Relaxed surfaces of Cs6MgTl6Ge6 (R-3)

Miller indices refer to the conventional cell with roughly a = 16.1 Å, c = 10.1 Å. A slab's termination, or an adsorbate's site, needn't be the most stable one. Unless it was free, the lattice is the bulk crystal's, which may come from another functional.

A (10-11) slab (12 Cs, 12 Ge, 2 Mg and 12 Tl atoms), relaxed in r2SCAN:
38
Lattice="9.9679 0 0 -3.2948 9.4076 0 0 0 30.2541" pbc="T T F"
Tl -2.084 8.547 8.088
Cs 4.203 2.796 8.386
Cs -1.588 4.619 8.383
Tl 8.01 0.411 8.568
Ge 0.683 1.972 9.194
Cs 1.763 7.335 9.423
Tl 5.555 6.71 9.979
Ge 2.68 0.439 10.413
Mg 0.098 0.014 10.944
Ge 8.44 2.157 10.994
Ge -1.54 7.307 11.01
Ge 4.217 9.02 11.622
Tl 1.371 2.77 11.999
Cs 5.167 2.248 12.689
Ge 6.278 7.498 12.785
Tl -1.071 9.1 13.349
Cs -1.377 4.854 13.685
Cs 2.979 6.265 13.678
Tl 9.011 0.948 13.825
Tl 4.335 3.814 16.429
Cs 7.072 7.905 16.576
Cs 1.46 9.316 16.569
Tl 1.154 5.07 16.905
Ge 3.774 6.672 17.469
Cs 8.179 2.514 17.565
Tl 2.007 1.993 18.255
Ge 5.834 5.15 18.632
Ge 1.623 6.863 19.244
Ge 4.906 2.605 19.26
Mg 3.281 4.748 19.31
Ge 0.698 4.323 19.841
Tl 4.497 7.46 20.275
Cs -1.68 6.835 20.831
Ge 2.695 2.79 21.06
Tl 5.336 4.351 21.686
Cs 4.966 0.143 21.871
Cs 9.143 1.967 21.868
Tl 2.167 5.623 22.166

A (01-12) slab (18 Cs, 18 Ge, 3 Mg and 18 Tl atoms), relaxed in r2SCAN:
57
Lattice="9.9679 0 0 0 16.2604 0 0 0 31.7632" pbc="T T F"
Tl 1.207 0.832 8.207
Cs 5.019 15.565 8.556
Tl 8.866 14.527 8.863
Tl 8.029 1.706 9.311
Cs 4.148 3.769 10.129
Ge 1.762 14.547 10.109
Ge 0.689 2.726 10.694
Ge 2.677 0.763 10.914
Mg 0.077 0.15 11.072
Cs 8.268 5.301 11.149
Cs 1.482 11.085 11.112
Ge 7.502 15.737 11.505
Cs 6.323 12.343 11.836
Ge 9.537 13.866 11.763
Ge 8.451 1.962 12.308
Tl 7.749 8.717 12.934
Tl 2.211 14.895 13.04
Tl 1.354 1.933 13.485
Cs 1.642 6.721 13.608
Cs 5.161 1.21 13.699
Tl 5.487 6.15 13.703
Tl 4.501 9.481 13.978
Tl 8.975 15.75 14.092
Ge 8.335 6.284 14.876
Ge 7.123 10.704 15.223
Cs 0.377 12.363 15.185
Ge 9.235 8.873 15.507
Cs 4.805 13.465 15.791
Mg 6.673 8.13 15.882
Cs 8.541 2.796 15.972
Ge 4.111 7.387 16.256
Ge 6.223 5.557 16.541
Cs 3.001 3.897 16.578
Ge 5.011 9.976 16.887
Tl 4.371 0.511 17.671
Tl 8.845 6.779 17.785
Tl 7.859 10.111 18.06
Cs 8.185 15.051 18.064
Cs 1.736 9.539 18.155
Tl 2.025 14.328 18.278
Tl 1.167 1.365 18.724
Tl 5.597 7.544 18.829
Ge 4.895 14.298 19.456
Cs 7.023 3.918 19.927
Ge 3.809 2.395 20
Ge 5.844 0.523 20.258
Cs 5.079 10.959 20.615
Cs 1.896 5.175 20.651
Mg 3.301 16.11 20.692
Ge 0.701 15.497 20.849
Ge 2.689 13.534 21.069
Cs 9.198 12.491 21.634
Ge 1.616 1.713 21.654
Tl 5.317 14.555 22.452
Tl 4.48 1.734 22.9
Cs 8.327 0.695 23.207
Tl 2.171 15.428 23.557

A (0001) slab (24 Cs, 24 Ge, 4 Mg and 24 Tl atoms), relaxed in r2SCAN with the first 38 atoms held:
76
Lattice="16.2604 0 0 8.1302 14.0819 0 0 0 31.34" pbc="T T F"
Tl 14.306 0.463 13.099
Tl 1.378 1.461 13.099
Tl 8.706 12.158 13.099
Cs 9.328 0.757 13.348
Cs 4.122 5.625 13.348
Cs 10.941 7.7 13.348
Ge 16.985 6.839 13.535
Ge 13.69 10.034 13.535
Ge 18.105 11.29 13.535
Mg 16.26 9.388 13.995
Ge 14.416 7.486 14.455
Ge 18.83 8.741 14.455
Ge 15.535 11.937 14.455
Cs 15.063 3.937 14.641
Cs 21.58 11.076 14.641
Cs 12.138 13.151 14.641
Tl 6.752 3.233 14.891
Tl 10.085 4.231 14.891
Tl 7.554 6.618 14.891
Tl 16.837 7.464 16.449
Tl 14.306 9.851 16.449
Tl 17.639 10.849 16.449
Cs 12.252 0.931 16.699
Cs 2.81 3.006 16.699
Cs 9.328 10.145 16.699
Ge 8.855 2.145 16.885
Ge 5.56 5.34 16.885
Ge 9.975 6.596 16.885
Mg 8.13 4.694 17.345
Ge 6.285 2.792 17.805
Ge 10.7 4.047 17.805
Ge 7.405 7.243 17.805
Cs 13.45 6.382 17.992
Cs 20.268 8.457 17.992
Cs 15.063 13.325 17.992
Tl 15.684 1.924 18.241
Tl 23.012 12.621 18.241
Tl 10.085 13.619 18.241
Tl 15.66 1.949 8.108
Tl 23.003 12.587 8.108
Tl 10.118 13.627 8.108
Cs 17.135 5.382 9.764
Cs 12.354 10.634 9.764
Cs 19.292 12.148 9.764
Ge 13.681 0.64 10.207
Ge 1.844 1.914 10.207
Ge 8.866 11.528 10.207
Mg 0 0 10.443
Cs 5.252 1.331 11.018
Cs 12.482 3.883 11.018
Cs 6.657 8.868 11.018
Ge 15.587 2.511 11.156
Ge 22.553 12.243 11.156
Ge 10.642 13.41 11.156
Tl 14.831 7.955 11.54
Tl 18.216 8.867 11.54
Tl 15.734 11.342 11.54
Tl 8.657 2.74 19.8
Tl 6.174 5.215 19.8
Tl 9.559 6.127 19.8
Ge 13.749 0.672 20.184
Ge 1.838 1.839 20.184
Ge 8.804 11.57 20.184
Cs 17.734 5.214 20.322
Cs 11.909 10.199 20.322
Cs 19.139 12.751 20.322
Mg 0 0 20.897
Ge 15.525 2.554 21.133
Ge 22.546 12.168 21.133
Ge 10.71 13.442 21.133
Cs 5.098 1.934 21.576
Cs 12.036 3.448 21.576
Cs 7.256 8.7 21.576
Tl 14.272 0.455 23.232
Tl 1.388 1.494 23.232
Tl 8.73 12.133 23.232

A (4-1-32) slab (24 Cs, 24 Ge, 4 Mg and 24 Tl atoms), relaxed in r2SCAN with the first 50 atoms held:
76
Lattice="9.9679 0 0 -3.2113 24.9567 0 0 0 33.757" pbc="T T F"
Cs 5.051 2.632 12.935
Tl 1.071 14.2 12.972
Ge 0.538 17.25 12.963
Ge -1.574 22.941 12.953
Tl 7.85 15.586 13.105
Ge 4.201 24.805 13.079
Cs 1.571 10.616 14.358
Tl 2.201 0.483 14.485
Ge 2.639 16.22 14.511
Tl 8.981 1.869 14.617
Ge -1.554 18.085 14.636
Ge 6.302 23.776 14.626
Cs 5 13.437 14.655
Cs 7.14 9.369 14.866
Mg 0.083 16.069 15.337
Tl 1.345 18.978 15.259
Tl -1.178 13.16 15.414
Cs 2.995 22.768 15.807
Ge 3.832 8.362 16.047
Ge 1.721 14.053 16.037
Cs 5.134 18.701 16.019
Tl 4.366 5.312 16.056
Tl 1.177 6.698 16.189
Ge 7.496 15.918 16.162
Cs -1.404 21.522 16.315
Cs 4.866 1.728 17.441
Ge 5.934 7.332 17.595
Tl 2.284 16.552 17.568
Cs 8.295 4.549 17.738
Ge 1.741 9.197 17.72
Ge -0.371 14.888 17.71
Tl -0.904 17.938 17.701
Cs 0.467 0.482 17.95
Tl 4.639 10.09 18.342
Mg 3.378 7.181 18.42
Tl 2.117 4.272 18.498
Cs 6.29 13.881 18.891
Ge 5.015 5.165 19.121
Cs 8.429 9.814 19.102
Tl 4.449 21.381 19.14
Ge 3.916 24.431 19.131
Ge 0.823 7.03 19.246
Tl 1.261 22.767 19.272
Cs 1.891 12.634 19.399
Tl 5.579 7.664 20.652
Ge 6.017 23.401 20.678
Ge 5.036 0.309 20.804
Ge 2.924 6 20.794
Tl 2.391 9.05 20.785
Cs -1.589 20.618 20.822
Cs 3.9 0.433 8.359
Cs -0.546 4.431 9.48
Ge 0.51 1.115 9.847
Tl -2.23 23.032 9.847
Tl 4.601 24.41 9.891
Cs -1.708 19.506 11.389
Ge 2.549 0.114 11.485
Ge 8.309 1.937 11.521
Cs 4.025 17.77 11.82
Cs 1.729 22.322 11.752
Mg 6.736 24.902 12.212
Tl 1.261 2.869 12.287
Tl 5.512 22.017 12.333
Tl 7.918 1.233 21.424
Tl 2.2 20.381 21.47
Mg 3.483 23.305 21.545
Cs -0.563 5.48 21.937
Cs 1.733 0.928 22.005
Ge 5.121 21.313 22.236
Ge 0.913 23.136 22.272
Cs 5.17 3.745 22.368
Tl 5.692 0.218 23.91
Ge 2.951 22.136 23.91
Tl 5.617 23.797 23.865
Cs 4.008 18.819 24.277
Cs -0.439 22.817 25.398
